Relaxed structures: Pm-3m LaMg(100) on Fm-3m Cu(111)

5 cells of LaMg(100) on 15 of Cu(111), with [02-1] along [3-41]; the film is strained by +4.6% and +0.7% in the plane and −4.3% along its normal. The learned potential PET-MAD placed the film on the substrate, for up to three pairs of terminations. DFT then relaxed up to 6 Å on each side of the interface, with the rest of the substrate held and the rest of the film rigid, and the same atoms of each slab alone.

The interface (90 Cu, 15 La and 15 Mg atoms), relaxed in r2SCAN+rVV10:
120
Lattice="-2.5239 8.7432 0 -8.8338 -2.1858 0 0 0 35.84" pbc="T T F"
Cu -7.571 -1.462 6.85
Cu -8.833 0.724 6.85
Cu -6.309 0.724 6.85
Cu -3.785 0.724 6.85
Cu -1.261 0.724 6.85
Cu -10.095 2.909 6.85
Cu -7.571 2.909 6.85
Cu -5.047 2.909 6.85
Cu -2.523 2.909 6.85
Cu -8.833 5.095 6.85
Cu -6.309 5.095 6.85
Cu -3.785 5.095 6.85
Cu -7.571 7.281 6.85
Cu -5.047 7.281 6.85
Cu -2.523 7.281 6.85
Cu -8.834 -0.734 8.877
Cu -6.31 -0.734 8.877
Cu -3.786 -0.734 8.877
Cu -7.572 1.452 8.877
Cu -5.048 1.452 8.877
Cu -2.524 1.452 8.877
Cu -8.834 3.638 8.877
Cu -6.31 3.638 8.877
Cu -3.786 3.638 8.877
Cu -1.262 3.638 8.877
Cu -10.096 5.823 8.877
Cu -7.572 5.824 8.877
Cu -5.048 5.824 8.877
Cu -2.524 5.824 8.877
Cu -3.786 8.009 8.877
Cu -8.829 -2.184 10.91
Cu -7.567 0.002 10.91
Cu -5.043 0.002 10.91
Cu -2.519 0.002 10.91
Cu -8.829 2.188 10.91
Cu -6.305 2.188 10.91
Cu -3.781 2.188 10.91
Cu -1.257 2.188 10.91
Cu -10.091 4.374 10.91
Cu -7.567 4.374 10.91
Cu -5.043 4.374 10.91
Cu -2.519 4.374 10.91
Cu -8.829 6.559 10.91
Cu -6.305 6.559 10.91
Cu -3.781 6.559 10.91
Cu -7.562 -1.458 12.961
Cu -8.825 0.726 12.962
Cu -6.298 0.727 12.956
Cu -3.778 0.728 12.963
Cu -1.25 0.726 12.958
Cu -10.085 2.906 12.952
Cu -7.561 2.929 12.958
Cu -5.036 2.906 12.951
Cu -2.507 2.919 12.956
Cu -8.83 5.105 12.965
Cu -6.297 5.101 12.96
Cu -3.783 5.113 12.963
Cu -7.556 7.29 12.965
Cu -5.039 7.286 12.963
Cu -2.506 7.292 12.967
Cu -8.832 -0.734 15.011
Cu -6.291 -0.733 14.993
Cu -3.768 -0.723 15.021
Cu -5.049 1.438 15.025
Cu -7.555 1.492 14.962
Cu -2.499 1.465 14.974
Cu -8.857 3.639 14.992
Cu -6.261 3.633 14.998
Cu -1.238 3.619 15.031
Cu -3.785 3.665 14.963
Cu -10.081 5.831 15.037
Cu -7.557 5.846 14.983
Cu -5.06 5.821 15.03
Cu -2.492 5.84 14.98
Cu -3.776 8.018 14.996
Cu -7.545 0.051 16.933
Cu -3.731 2.221 16.936
Cu -7.555 4.349 16.89
Cu -2.511 0.039 17.045
Cu -2.535 4.384 16.969
Cu -3.749 6.533 16.968
Cu -5.034 -0.019 17.142
Cu -8.788 2.195 17.082
Cu -6.298 2.195 17.134
Cu -11.343 6.548 17.087
Cu -8.8 6.554 17.083
Cu -6.29 6.576 17.126
Cu -1.232 2.178 17.225
Cu -10.069 4.387 17.231
Cu -5.028 4.38 17.251
La -7.564 -0.834 19.53
La -4.525 1.764 19.539
La -7.338 4.822 19.534
La -4.286 7.438 19.536
La -1.52 4.396 19.559
Mg -4.671 -1.08 21.564
Mg -1.631 1.542 21.565
Mg -7.437 1.994 21.578
Mg -4.44 4.606 21.562
Mg -10.221 5.062 21.555
La -1.517 4.397 23.344
La -7.567 -0.854 23.358
La -4.544 1.764 23.353
La -7.327 4.834 23.363
La -4.293 7.449 23.354
Mg -4.671 -1.072 25.277
Mg -1.642 1.551 25.277
Mg -7.448 1.988 25.277
Mg -4.419 4.611 25.277
Mg -10.224 5.048 25.277
La -7.573 -0.855 27.17
La -4.544 1.768 27.17
La -1.515 4.391 27.17
La -7.321 4.829 27.17
La -4.292 7.452 27.17
Mg -4.665 -1.077 29.05
Mg -1.636 1.546 29.05
Mg -7.441 1.984 29.05
Mg -4.412 4.607 29.05
Mg -10.217 5.044 29.05

The strained slab of Pm-3m LaMg(100) alone (15 La and 15 Mg atoms), relaxed in r2SCAN+rVV10:
30
Lattice="-2.5239 8.7432 0 -8.8338 -2.1858 0 0 0 22.4" pbc="T T F"
La -7.578 -0.847 6.467
La -4.55 1.776 6.467
La -1.521 4.398 6.467
La -7.326 4.836 6.467
La -4.297 7.459 6.467
Mg -4.676 -1.066 8.242
Mg -1.647 1.557 8.242
Mg -7.452 1.994 8.242
Mg -4.423 4.617 8.242
Mg -10.229 5.054 8.242
La -7.579 -0.847 10.085
La -4.55 1.776 10.085
La -1.521 4.399 10.085
La -7.326 4.836 10.085
La -4.297 7.459 10.085
Mg -4.676 -1.066 12.021
Mg -1.647 1.557 12.021
Mg -7.452 1.994 12.021
Mg -4.424 4.617 12.021
Mg -10.229 5.055 12.021
La -7.578 -0.848 13.915
La -4.549 1.775 13.915
La -1.52 4.398 13.915
La -7.325 4.835 13.915
La -4.297 7.458 13.915
Mg -4.67 -1.07 15.795
Mg -1.641 1.553 15.795
Mg -7.446 1.99 15.795
Mg -4.417 4.613 15.795
Mg -10.222 5.05 15.795

The interface (90 Cu, 15 La and 15 Mg atoms), relaxed in r2SCAN+rVV10:
120
Lattice="-2.5239 8.7432 0 -8.8338 -2.1858 0 0 0 34.56" pbc="T T F"
Cu -7.571 -1.462 6.811
Cu -8.833 0.724 6.811
Cu -6.309 0.724 6.811
Cu -3.785 0.724 6.811
Cu -1.261 0.724 6.811
Cu -10.095 2.909 6.811
Cu -7.571 2.909 6.811
Cu -5.047 2.909 6.811
Cu -2.523 2.909 6.811
Cu -8.833 5.095 6.811
Cu -6.309 5.095 6.811
Cu -3.785 5.095 6.811
Cu -7.571 7.281 6.811
Cu -5.047 7.281 6.811
Cu -2.523 7.281 6.811
Cu -8.834 -0.734 8.838
Cu -6.31 -0.734 8.838
Cu -3.786 -0.734 8.838
Cu -7.572 1.452 8.838
Cu -5.048 1.452 8.838
Cu -2.524 1.452 8.838
Cu -8.834 3.638 8.838
Cu -6.31 3.638 8.838
Cu -3.786 3.638 8.838
Cu -1.262 3.638 8.838
Cu -10.096 5.823 8.838
Cu -7.572 5.824 8.838
Cu -5.048 5.824 8.838
Cu -2.524 5.824 8.838
Cu -3.786 8.009 8.838
Cu -8.829 -2.184 10.871
Cu -7.567 0.002 10.871
Cu -5.043 0.002 10.871
Cu -2.519 0.002 10.871
Cu -8.829 2.188 10.871
Cu -6.305 2.188 10.871
Cu -3.781 2.188 10.871
Cu -1.257 2.188 10.871
Cu -10.091 4.374 10.871
Cu -7.567 4.374 10.871
Cu -5.043 4.374 10.871
Cu -2.519 4.374 10.871
Cu -8.829 6.559 10.871
Cu -6.305 6.559 10.871
Cu -3.781 6.559 10.871
Cu -8.821 0.7 12.894
Cu -6.288 0.718 12.924
Cu -3.756 0.724 12.938
Cu -1.246 0.726 12.947
Cu -10.11 2.895 12.887
Cu -7.57 2.906 12.884
Cu -5.027 2.901 12.896
Cu -2.529 2.895 12.936
Cu -8.844 5.101 12.909
Cu -6.303 5.11 12.889
Cu -3.795 5.095 12.927
Cu -7.557 7.303 12.922
Cu -5.039 7.28 12.939
Cu -2.518 7.293 12.926
Cu -7.546 -1.46 12.96
Cu -6.275 3.648 14.849
Cu -7.583 1.44 14.897
Cu -8.891 3.6 14.88
Cu -1.221 3.585 14.905
Cu -2.525 5.843 14.924
Cu -7.596 5.856 14.896
Cu -8.811 -0.752 15.022
Cu -6.268 -0.738 15.045
Cu -3.769 -0.71 15.008
Cu -5.004 1.437 14.96
Cu -3.808 3.636 14.99
Cu -10.081 5.808 15.033
Cu -5.07 5.817 15.007
Cu -3.803 7.998 14.989
Cu -2.492 1.453 15.055
Cu -7.597 4.319 16.709
Cu -6.329 2.223 16.803
Cu -2.384 4.354 16.812
Cu -7.469 0.093 17.001
Cu -8.793 2.181 17.041
Cu -3.706 6.456 17.012
Cu -6.469 6.553 16.967
Cu -2.573 8.632 17.017
Cu -2.51 -0.042 17.149
Cu -3.743 2.219 17.106
Cu -4.995 0.053 17.219
Cu -1.225 2.193 17.174
Cu -10.034 4.32 17.167
Cu -5.127 4.385 17.168
Cu -8.924 6.566 17.238
Mg -8.404 -0.943 19.005
Mg -3.234 4.263 19.022
Mg -7.639 4.841 18.995
Mg -5.58 2.162 19.074
Mg -5.153 6.782 19.053
La -2.599 1.249 20.117
La -8.723 1.957 20.149
La -2.082 7.085 20.159
La -5.519 -0.985 20.277
La -5.423 4.502 21.208
Mg -8.531 -0.951 22.204
Mg -5.566 1.552 22.343
Mg -2.387 4.269 22.339
Mg -5.156 7.481 22.331
Mg -8.422 4.744 22.354
La -5.639 -1.169 24.273
La -2.61 1.454 24.273
La -8.415 1.891 24.273
La -5.386 4.514 24.273
La -2.358 7.137 24.273
Mg -8.537 -0.951 26.093
Mg -5.508 1.672 26.093
Mg -2.479 4.295 26.093
Mg -8.284 4.732 26.093
Mg -5.256 7.355 26.093
La -5.634 -1.171 27.838
La -2.605 1.452 27.838
La -8.41 1.889 27.838
La -5.381 4.512 27.838
La -2.353 7.135 27.838

The strained slab of Pm-3m LaMg(100) alone (15 La and 15 Mg atoms), relaxed in r2SCAN+rVV10:
30
Lattice="-2.5239 8.7432 0 -8.8338 -2.1858 0 0 0 22.4" pbc="T T F"
Mg -8.544 -0.978 6.397
Mg -5.59 1.658 6.407
Mg -2.523 4.264 6.404
Mg -8.267 4.654 6.408
Mg -5.268 7.246 6.399
La -5.653 -1.22 8.363
La -2.638 1.394 8.353
La -8.456 1.837 8.38
La -5.401 4.459 8.388
La -2.366 7.095 8.367
Mg -8.565 -1.004 10.323
Mg -5.534 1.616 10.325
Mg -2.507 4.241 10.326
Mg -8.31 4.683 10.328
Mg -5.278 7.307 10.324
La -5.661 -1.221 12.239
La -2.632 1.402 12.239
La -8.438 1.839 12.239
La -5.409 4.462 12.239
La -2.38 7.085 12.239
Mg -8.559 -1.004 14.058
Mg -5.531 1.619 14.058
Mg -2.502 4.242 14.058
Mg -8.307 4.679 14.058
Mg -5.278 7.302 14.058
La -5.656 -1.224 15.804
La -2.628 1.399 15.804
La -8.433 1.837 15.804
La -5.404 4.46 15.804
La -2.375 7.082 15.804
